Relaxed surfaces of Cu2Ti3 (P4/nmm)

Miller indices refer to the conventional cell with roughly a = 3.0 Å, c = 16.5 Å. A slab's termination, or an adsorbate's site, needn't be the most stable one. Unless it was free, the lattice is the bulk crystal's, which may come from another functional.

A (105) slab (20 Cu and 30 Ti atoms), relaxed in r2SCAN:
50
Lattice="2.9994 0 0 0 22.2536 0 0 0 23.9581" pbc="T T F"
Cu 0.75 20.206 7.174
Ti 2.25 0.239 7.32
Ti 0.75 2.577 7.38
Cu 2.25 18.247 7.411
Ti 0.75 6.949 7.637
Cu 2.25 4.758 7.715
Ti 0.75 16.038 7.655
Ti 2.25 9.312 7.829
Ti 2.25 13.682 7.796
Cu 0.75 11.506 8.055
Ti 2.25 20.395 9.277
Cu 0.75 18.168 9.377
Cu 2.25 2.662 9.496
Ti 0.75 0.493 9.616
Cu 2.25 16.173 9.748
Ti 0.75 4.912 9.808
Ti 2.25 7.263 9.933
Cu 0.75 9.477 10.033
Ti 2.25 11.714 10.134
Ti 0.75 14.056 10.064
Ti 2.25 18.28 11.515
Ti 0.75 20.637 11.641
Ti 0.75 2.857 11.808
Cu 0.75 16.162 11.773
Cu 2.25 0.611 11.856
Ti 2.25 5.247 12.15
Cu 0.75 7.493 12.102
Cu 2.25 14.195 12.185
Ti 2.25 9.721 12.318
Ti 0.75 12.078 12.443
Ti 0.75 18.644 13.824
Ti 2.25 16.302 13.894
Cu 2.25 20.881 13.926
Ti 0.75 0.841 14.025
Ti 2.25 3.192 14.15
Cu 0.75 14.185 14.21
Ti 2.25 7.611 14.342
Cu 0.75 5.442 14.462
Cu 2.25 12.19 14.581
Ti 0.75 9.963 14.681
Cu 2.25 18.852 15.903
Ti 0.75 21.046 16.129
Cu 0.75 3.346 16.243
Ti 0.75 16.676 16.162
Ti 2.25 1.155 16.321
Ti 2.25 14.32 16.303
Cu 0.75 12.111 16.547
Ti 2.25 5.528 16.578
Ti 0.75 7.866 16.638
Cu 2.25 10.152 16.784

A (110) slab (20 Cu and 30 Ti atoms), relaxed in r2SCAN:
50
Lattice="4.2418 0 0 0 16.4412 0 0 0 23.1836" pbc="T T F"
Cu 0 0.658 7.287
Ti 2.121 2.066 7.332
Ti 0 14.375 7.332
Cu 2.121 15.783 7.287
Ti 0 4.024 7.41
Ti 2.121 12.417 7.41
Cu 2.121 5.644 7.587
Ti 0 7.249 7.634
Ti 2.121 9.193 7.634
Cu 0 10.797 7.587
Cu 2.121 0.644 9.436
Ti 0 2.143 9.398
Ti 2.121 3.895 9.423
Ti 0 12.547 9.423
Ti 2.121 14.299 9.398
Cu 0 15.797 9.436
Cu 0 5.496 9.49
Cu 2.121 10.945 9.49
Ti 2.121 7.27 9.59
Ti 0 9.171 9.59
Cu 0 0.653 11.592
Ti 2.121 2.123 11.592
Ti 0 3.878 11.592
Cu 2.121 5.446 11.592
Ti 0 7.246 11.592
Ti 2.121 9.195 11.592
Cu 0 10.995 11.592
Ti 2.121 12.563 11.592
Ti 0 14.319 11.592
Cu 2.121 15.788 11.592
Ti 2.121 7.27 13.594
Ti 0 9.171 13.594
Cu 2.121 0.644 13.747
Cu 0 5.496 13.694
Cu 2.121 10.945 13.694
Cu 0 15.797 13.747
Ti 0 2.143 13.786
Ti 2.121 3.895 13.76
Ti 0 12.547 13.76
Ti 2.121 14.299 13.786
Cu 2.121 5.644 15.596
Ti 0 7.249 15.55
Ti 2.121 9.193 15.55
Cu 0 10.797 15.596
Ti 0 4.024 15.774
Ti 2.121 12.417 15.774
Cu 0 0.658 15.897
Ti 2.121 2.066 15.851
Ti 0 14.375 15.851
Cu 2.121 15.783 15.897

A (001) slab (4 Cu and 6 Ti atoms), relaxed in r2SCAN with the first 4 atoms held:
10
Lattice="2.9994 0 0 0 2.9994 0 0 0 29.4813" pbc="T T F"
Cu 2.25 2.25 11.984
Ti 0.75 0.75 13.504
Ti 2.25 2.25 15.31
Cu 0.75 0.75 16.97
Ti 0.75 0.75 7.436
Ti 2.25 2.25 9.171
Cu 0.75 0.75 10.681
Ti 2.25 2.25 18.642
Ti 0.75 0.75 20.485
Cu 2.25 2.25 22.03

A (104) slab (20 Cu and 30 Ti atoms), relaxed in r2SCAN with the first 18 atoms held:
50
Lattice="2.9994 0 0 0 20.3532 0 0 0 26.4987" pbc="T T F"
Ti 2.25 13.711 11.124
Cu 0.75 11.6 11.44
Cu 2.25 9.659 11.88
Ti 0.75 7.547 12.196
Ti 2.25 5.204 12.343
Cu 0.75 2.979 12.575
Ti 2.25 0.753 12.808
Ti 0.75 18.737 12.935
Cu 2.25 16.511 13.167
Ti 0.75 14.286 13.4
Ti 2.25 11.943 13.547
Cu 0.75 9.832 13.863
Cu 2.25 7.89 14.303
Ti 0.75 5.779 14.619
Ti 2.25 3.436 14.765
Cu 0.75 1.211 14.998
Ti 2.25 19.338 15.23
Ti 0.75 16.969 15.358
Ti 0.75 11.132 7.424
Ti 2.25 8.821 7.542
Cu 0.75 6.587 7.902
Ti 2.25 4.306 8.017
Ti 0.75 1.941 8.166
Cu 2.25 20.104 8.513
Ti 0.75 17.873 8.577
Ti 2.25 15.528 8.72
Cu 0.75 13.356 8.961
Cu 2.25 11.436 9.464
Ti 0.75 9.316 9.785
Ti 2.25 6.964 9.938
Cu 0.75 4.705 10.127
Ti 2.25 2.496 10.402
Ti 0.75 0.124 10.552
Cu 2.25 18.222 10.706
Ti 0.75 16.054 10.987
Cu 2.25 14.744 15.61
Ti 0.75 12.493 15.814
Ti 2.25 10.138 15.968
Cu 0.75 8.043 16.314
Cu 2.25 6.111 16.745
Ti 0.75 3.94 16.999
Ti 2.25 1.647 17.221
Cu 0.75 19.753 17.253
Ti 2.25 17.537 17.593
Ti 0.75 15.162 17.725
Cu 2.25 12.878 17.845
Ti 0.75 10.629 18.197
Ti 2.25 8.256 18.415
Cu 0.75 6.006 18.742
Cu 2.25 3.969 19.03

A (001) slab (4 Cu and 6 Ti atoms), relaxed in r2SCAN with the first 4 atoms held:
10
Lattice="2.9994 0 0 0 2.9994 0 0 0 29.4797" pbc="T T F"
Cu 0.75 0.75 12.336
Cu 2.25 2.25 13.644
Ti 0.75 0.75 15.164
Ti 2.25 2.25 16.97
Cu 2.25 2.25 7.437
Ti 0.75 0.75 8.988
Ti 2.25 2.25 10.811
Cu 0.75 0.75 18.635
Ti 2.25 2.25 20.281
Ti 0.75 0.75 22.043

A (106) slab (24 Cu and 36 Ti atoms), relaxed in r2SCAN with the first 22 atoms held:
60
Lattice="2.9994 0 0 0 24.3758 0 0 0 26.6243" pbc="T T F"
Cu 0.75 0.089 11.182
Ti 2.25 2.315 11.396
Ti 0.75 4.641 11.718
Cu 2.25 6.773 11.828
Cu 0.75 8.763 11.783
Ti 2.25 10.895 11.893
Ti 0.75 13.22 12.215
Cu 2.25 15.447 12.429
Ti 0.75 17.675 12.644
Ti 2.25 20.022 12.99
Cu 0.75 22.25 13.205
Ti 2.25 0.101 13.419
Ti 0.75 2.426 13.741
Cu 0.75 6.548 13.806
Cu 2.25 4.558 13.851
Ti 2.25 8.68 13.916
Ti 0.75 11.006 14.238
Cu 2.25 13.233 14.452
Ti 0.75 15.461 14.667
Ti 2.25 17.808 15.013
Cu 0.75 20.036 15.228
Ti 2.25 22.262 15.442
Ti 2.25 6.891 7.502
Ti 0.75 9.143 7.66
Cu 0.75 13.234 7.722
Cu 2.25 11.301 7.779
Ti 2.25 15.443 7.949
Ti 0.75 17.754 8.204
Cu 2.25 19.932 8.589
Ti 0.75 22.132 8.682
Ti 2.25 0.093 9.006
Cu 0.75 2.336 9.327
Ti 2.25 4.585 9.367
Cu 0.75 11.02 9.74
Ti 0.75 6.912 9.75
Cu 2.25 9.029 9.779
Ti 2.25 13.213 9.834
Ti 0.75 15.522 10.249
Cu 2.25 17.695 10.352
Ti 0.75 19.902 10.664
Ti 2.25 22.243 10.989
Ti 0.75 0.18 15.82
Cu 2.25 2.363 15.911
Cu 0.75 4.344 15.86
Ti 2.25 6.464 15.939
Ti 0.75 8.791 16.235
Cu 2.25 11.01 16.505
Ti 0.75 13.215 16.638
Ti 2.25 15.566 17.012
Cu 0.75 17.752 17.151
Ti 2.25 20.008 17.393
Ti 0.75 22.314 17.738
Cu 2.25 0.147 17.929
Cu 0.75 2.085 17.875
Ti 2.25 4.245 17.981
Ti 0.75 6.595 18.232
Cu 2.25 8.844 18.318
Ti 0.75 11.076 18.67
Ti 2.25 13.431 18.93
Cu 0.75 15.721 19.062

A (106) slab (24 Cu and 36 Ti atoms), relaxed in r2SCAN with the first 24 atoms held:
60
Lattice="2.9994 0 0 0 24.3758 0 0 0 26.8838" pbc="T T F"
Ti 0.75 15.713 11.331
Cu 2.25 17.845 11.442
Cu 0.75 19.835 11.396
Ti 2.25 21.967 11.506
Ti 0.75 24.292 11.828
Cu 2.25 2.143 12.042
Ti 0.75 4.371 12.257
Ti 2.25 6.718 12.603
Cu 0.75 8.946 12.818
Ti 2.25 11.173 13.032
Ti 0.75 13.498 13.354
Cu 0.75 17.62 13.419
Cu 2.25 15.631 13.465
Ti 2.25 19.752 13.529
Ti 0.75 22.078 13.851
Cu 2.25 24.305 14.065
Ti 0.75 2.157 14.281
Ti 2.25 4.504 14.626
Cu 0.75 6.732 14.841
Ti 2.25 8.959 15.055
Ti 0.75 11.284 15.377
Cu 0.75 15.406 15.442
Cu 2.25 13.416 15.488
Ti 2.25 17.538 15.552
Cu 0.75 24.051 7.451
Ti 2.25 1.967 7.582
Ti 0.75 4.313 7.815
Cu 2.25 6.528 8.186
Ti 0.75 8.764 8.287
Ti 2.25 11.117 8.606
Cu 0.75 13.348 8.961
Ti 2.25 15.597 9.048
Ti 0.75 17.953 9.312
Cu 0.75 22.058 9.259
Cu 2.25 20.111 9.442
Ti 2.25 24.208 9.509
Ti 0.75 2.172 9.87
Cu 2.25 4.354 9.974
Ti 0.75 6.565 10.267
Ti 2.25 8.912 10.593
Cu 0.75 11.134 10.774
Ti 2.25 13.374 11.039
Ti 0.75 19.877 15.845
Cu 2.25 22.117 16.11
Ti 0.75 24.339 16.29
Ti 2.25 2.31 16.616
Cu 0.75 4.521 16.91
Ti 2.25 6.703 17.014
Ti 0.75 9.043 17.375
Cu 0.75 13.14 17.442
Cu 2.25 11.193 17.624
Ti 2.25 15.298 17.572
Ti 0.75 17.654 17.836
Cu 2.25 19.903 17.923
Ti 0.75 22.134 18.278
Ti 2.25 0.111 18.596
Cu 0.75 2.347 18.698
Ti 2.25 4.562 19.069
Ti 0.75 6.908 19.302
Cu 2.25 9.2 19.433

A (113) slab (24 Cu and 36 Ti atoms), relaxed in r2SCAN:
60
Lattice="4.2418 0 0 2.1209 17.6294 0 0 0 26.4525" pbc="T T F"
Cu 4.242 4.167 7.629
Cu 2.121 16.342 7.669
Ti 2.121 0.269 8.071
Ti 2.121 10.93 8.072
Ti 2.121 5.577 8.22
Ti 4.242 12.931 8.494
Cu 2.121 3.123 8.653
Ti 4.242 7.399 8.897
Ti 4.242 1.911 8.98
Cu 2.121 14.305 9.007
Cu 4.242 15.599 9.175
Cu 2.121 8.778 9.366
Ti 4.242 10.508 9.815
Ti 4.242 4.788 9.998
Ti 2.121 16.974 9.969
Ti 2.121 12.199 10.44
Ti 2.121 1.035 10.679
Ti 2.121 6.573 10.729
Cu 4.242 13.655 10.878
Cu 4.242 8.233 11.292
Cu 4.242 2.451 11.506
Cu 2.121 14.774 11.498
Ti 2.121 9.785 11.819
Ti 2.121 4.047 11.903
Ti 4.242 16.181 11.954
Ti 4.242 11.46 12.441
Ti 4.242 0.168 12.637
Ti 4.242 5.825 12.571
Cu 2.121 12.8 13.058
Cu 2.121 1.711 13.21
Cu 2.121 7.498 13.243
Cu 4.242 14.039 13.395
Ti 4.242 9.042 13.815
Ti 4.242 3.384 13.882
Ti 2.121 15.378 14.011
Ti 2.121 5.162 14.549
Ti 2.121 10.658 14.498
Ti 4.242 17.053 14.633
Cu 4.242 6.758 14.946
Cu 4.242 12.065 14.955
Cu 4.242 0.976 15.16
Cu 2.121 13.184 15.575
Ti 2.121 2.637 15.723
Ti 2.121 8.175 15.774
Ti 4.242 14.64 16.012
Ti 4.242 4.422 16.454
Ti 4.242 9.865 16.483
Ti 2.121 16.331 16.638
Cu 2.121 0.432 17.087
Cu 2.121 11.24 17.277
Cu 4.242 12.534 17.446
Ti 4.242 7.298 17.473
Ti 4.242 1.811 17.555
Cu 2.121 6.086 17.799
Ti 2.121 13.908 17.959
Ti 2.121 3.633 18.233
Ti 2.121 8.94 18.382
Ti 4.242 15.908 18.381
Cu 4.242 5.043 18.823
Cu 4.242 10.497 18.784

A (108) slab (28 Cu and 42 Ti atoms), relaxed in r2SCAN:
70
Lattice="2.9994 0 0 0 29.0874 0 0 0 26.5481" pbc="T T F"
Cu 0.75 16.397 7.375
Cu 0.75 5.232 7.66
Ti 2.25 7.529 7.979
Ti 2.25 18.618 7.962
Ti 0.75 27.775 8.17
Ti 0.75 9.851 8.373
Ti 0.75 20.896 8.476
Cu 2.25 12.081 8.655
Cu 0.75 14.097 8.698
Ti 2.25 0.843 8.839
Cu 2.25 23.009 9.228
Cu 0.75 3.019 9.394
Ti 2.25 16.208 9.438
Ti 0.75 25.192 9.554
Ti 2.25 5.163 9.707
Ti 0.75 7.447 10.263
Ti 0.75 18.443 10.266
Ti 2.25 27.421 10.41
Cu 2.25 9.552 10.457
Cu 0.75 11.548 10.554
Cu 2.25 20.582 10.565
Ti 2.25 13.715 10.882
Cu 0.75 0.443 11.008
Ti 0.75 22.679 11.295
Ti 2.25 2.614 11.509
Ti 0.75 15.925 11.776
Ti 2.25 24.943 11.9
Ti 0.75 4.916 12.029
Cu 2.25 7.051 12.319
Cu 0.75 9.067 12.418
Cu 2.25 18.024 12.482
Cu 0.75 27.096 12.589
Ti 2.25 11.188 12.684
Ti 0.75 20.229 12.882
Ti 2.25 0.182 13.27
Ti 0.75 13.456 13.278
Ti 2.25 22.497 13.666
Ti 0.75 2.45 13.864
Cu 2.25 15.629 13.959
Cu 2.25 4.571 14.13
Cu 0.75 24.702 14.066
Cu 0.75 6.586 14.229
Ti 2.25 8.721 14.519
Ti 0.75 17.782 14.648
Ti 2.25 26.801 14.772
Ti 0.75 11.023 15.039
Ti 2.25 20.046 15.253
Cu 2.25 13.195 15.54
Ti 0.75 29.01 15.666
Cu 2.25 2.089 15.994
Cu 0.75 22.143 15.983
Cu 0.75 4.085 16.091
Ti 0.75 15.304 16.138
Ti 2.25 6.191 16.285
Ti 2.25 24.282 16.283
Ti 0.75 8.475 16.841
Ti 2.25 17.533 16.994
Ti 0.75 26.517 17.11
Cu 2.25 10.619 17.155
Cu 0.75 19.717 17.32
Ti 0.75 12.794 17.709
Cu 2.25 28.628 17.85
Cu 0.75 1.556 17.894
Ti 2.25 21.829 18.072
Ti 2.25 3.787 18.175
Ti 2.25 14.95 18.378
Ti 0.75 6.108 18.57
Ti 0.75 24.107 18.586
Cu 2.25 8.406 18.888
Cu 2.25 26.328 19.174

A (103) slab (16 Cu and 24 Ti atoms), relaxed in r2SCAN with the first 16 atoms held:
40
Lattice="2.9994 0 0 0 18.7425 0 0 0 24.8338" pbc="T T F"
Ti 0.75 0.251 10.5
Ti 2.25 9.851 10.625
Ti 2.25 16.689 10.948
Cu 0.75 7.675 11.143
Cu 0.75 14.636 11.534
Ti 2.25 5.498 11.661
Ti 0.75 3.165 12.094
Cu 2.25 12.769 12.222
Cu 2.25 0.987 12.612
Ti 0.75 10.716 12.808
Ti 0.75 17.554 13.131
Ti 2.25 8.411 13.256
Ti 2.25 15.249 13.579
Cu 0.75 6.235 13.775
Cu 0.75 13.196 14.165
Ti 2.25 4.058 14.292
Cu 2.25 4.224 7.526
Ti 0.75 13.644 7.619
Ti 0.75 1.886 7.991
Ti 2.25 11.355 8.035
Ti 2.25 18.284 8.309
Cu 0.75 9.144 8.673
Cu 0.75 16.117 8.832
Ti 2.25 6.865 9.035
Ti 0.75 4.535 9.528
Cu 2.25 14.256 9.58
Cu 2.25 2.314 10.104
Ti 0.75 12.174 10.185
Ti 0.75 1.738 14.715
Cu 2.25 11.347 14.866
Cu 2.25 18.215 15.202
Ti 0.75 9.225 15.403
Ti 0.75 16.065 15.741
Ti 2.25 6.983 15.92
Cu 0.75 4.759 16.236
Ti 2.25 13.701 16.232
Ti 2.25 2.616 16.87
Cu 0.75 11.511 16.857
Ti 0.75 0.325 17.15
Cu 2.25 9.535 17.411

A (100) slab (16 Cu and 24 Ti atoms), relaxed in r2SCAN:
40
Lattice="2.9994 0 0 0 16.4412 0 0 0 25.1979" pbc="T T F"
Cu 0.75 15.635 7.258
Ti 0.75 2.355 7.368
Ti 0.75 12.542 7.389
Cu 0.75 5.728 7.475
Ti 0.75 8.98 7.534
Cu 2.25 0.654 8.606
Cu 2.25 10.83 8.648
Ti 2.25 14.264 8.803
Ti 2.25 4.051 8.858
Ti 2.25 7.258 9.006
Ti 0.75 2.134 10.28
Ti 0.75 12.442 10.324
Cu 0.75 15.865 10.268
Ti 0.75 9.224 10.384
Cu 0.75 5.522 10.532
Cu 2.25 0.666 11.844
Ti 2.25 14.339 11.775
Ti 2.25 3.849 11.877
Ti 2.25 7.309 11.853
Cu 2.25 10.872 11.955
Cu 0.75 5.569 13.243
Ti 0.75 9.132 13.345
Ti 0.75 12.593 13.321
Ti 0.75 2.102 13.423
Cu 0.75 15.775 13.354
Cu 2.25 10.919 14.666
Ti 2.25 7.217 14.814
Cu 2.25 0.576 14.93
Ti 2.25 3.999 14.874
Ti 2.25 14.307 14.918
Ti 0.75 9.183 16.192
Ti 0.75 12.39 16.34
Ti 0.75 2.178 16.394
Cu 0.75 5.612 16.55
Cu 0.75 15.788 16.592
Ti 2.25 7.462 17.664
Cu 2.25 10.713 17.723
Ti 2.25 3.899 17.808
Ti 2.25 14.086 17.83
Cu 2.25 0.806 17.94

A (221) slab (40 Cu and 60 Ti atoms), relaxed in r2SCAN:
100
Lattice="4.2418 0 0 2.1209 32.9507 0 0 0 25.1982" pbc="T T F"
Cu 4.242 0.67 7.505
Ti 2.121 2.202 7.511
Ti 4.242 4.098 7.726
Cu 2.121 5.627 7.954
Ti 4.242 7.196 8.085
Ti 2.121 9.112 8.21
Ti 2.121 12.299 8.193
Ti 4.242 14.242 8.227
Cu 4.242 10.696 8.257
Cu 2.121 15.644 8.259
Cu 4.242 16.958 8.329
Ti 2.121 18.359 8.448
Ti 4.242 20.303 8.629
Cu 2.121 21.894 8.885
Ti 4.242 23.514 9.019
Ti 2.121 25.481 9.168
Ti 2.121 28.719 9.235
Cu 2.121 0.414 9.264
Cu 4.242 27.119 9.274
Ti 4.242 30.655 9.274
Cu 2.121 32.061 9.345
Ti 4.242 1.983 9.525
Ti 2.121 3.764 9.726
Cu 4.242 5.394 9.917
Ti 2.121 7.102 10.07
Ti 4.242 8.972 10.18
Cu 2.121 10.719 10.199
Ti 4.242 12.311 10.221
Ti 2.121 14.055 10.292
Cu 4.242 15.542 10.411
Cu 2.121 16.827 10.477
Ti 4.242 18.319 10.518
Ti 2.121 20.062 10.64
Cu 4.242 21.66 10.779
Ti 2.121 23.41 10.97
Ti 4.242 25.3 11.098
Cu 2.121 27.079 11.168
Ti 4.242 28.713 11.253
Ti 2.121 30.469 11.345
Cu 4.242 31.989 11.433
Cu 4.242 0.312 11.579
Ti 2.121 1.776 11.674
Ti 4.242 3.557 11.823
Cu 2.121 5.192 11.966
Ti 4.242 6.955 12.095
Ti 2.121 8.872 12.208
Cu 4.242 10.635 12.306
Ti 2.121 12.203 12.393
Ti 4.242 13.953 12.487
Cu 2.121 15.415 12.564
Cu 4.242 16.717 12.634
Ti 2.121 18.178 12.711
Ti 4.242 19.928 12.805
Cu 2.121 21.496 12.892
Ti 4.242 23.26 12.99
Ti 2.121 25.177 13.103
Cu 4.242 26.939 13.232
Ti 2.121 28.574 13.376
Ti 4.242 30.355 13.524
Cu 2.121 31.82 13.62
Cu 2.121 0.143 13.765
Ti 4.242 1.662 13.853
Ti 2.121 3.419 13.946
Cu 4.242 5.052 14.031
Ti 2.121 6.832 14.101
Ti 4.242 8.722 14.228
Cu 2.121 10.472 14.419
Ti 4.242 12.069 14.558
Ti 2.121 13.813 14.68
Cu 4.242 15.305 14.722
Cu 2.121 16.589 14.788
Ti 4.242 18.077 14.906
Ti 2.121 19.82 14.977
Cu 4.242 21.413 14.999
Ti 2.121 23.16 15.018
Ti 4.242 25.03 15.128
Cu 2.121 26.737 15.281
Ti 4.242 28.368 15.472
Ti 2.121 30.149 15.673
Cu 4.242 0.071 15.854
Ti 2.121 1.476 15.924
Cu 2.121 5.013 15.925
Cu 4.242 31.718 15.934
Ti 4.242 3.413 15.963
Ti 4.242 6.651 16.03
Ti 2.121 8.617 16.179
Cu 4.242 10.238 16.313
Ti 2.121 11.829 16.569
Ti 4.242 13.772 16.75
Cu 2.121 15.174 16.869
Cu 4.242 16.488 16.94
Cu 2.121 21.435 16.941
Ti 2.121 17.889 16.971
Ti 4.242 19.832 17.006
Ti 4.242 23.02 16.988
Ti 2.121 24.936 17.113
Cu 4.242 26.504 17.244
Ti 2.121 28.034 17.472
Ti 4.242 29.93 17.687
Cu 2.121 31.462 17.693
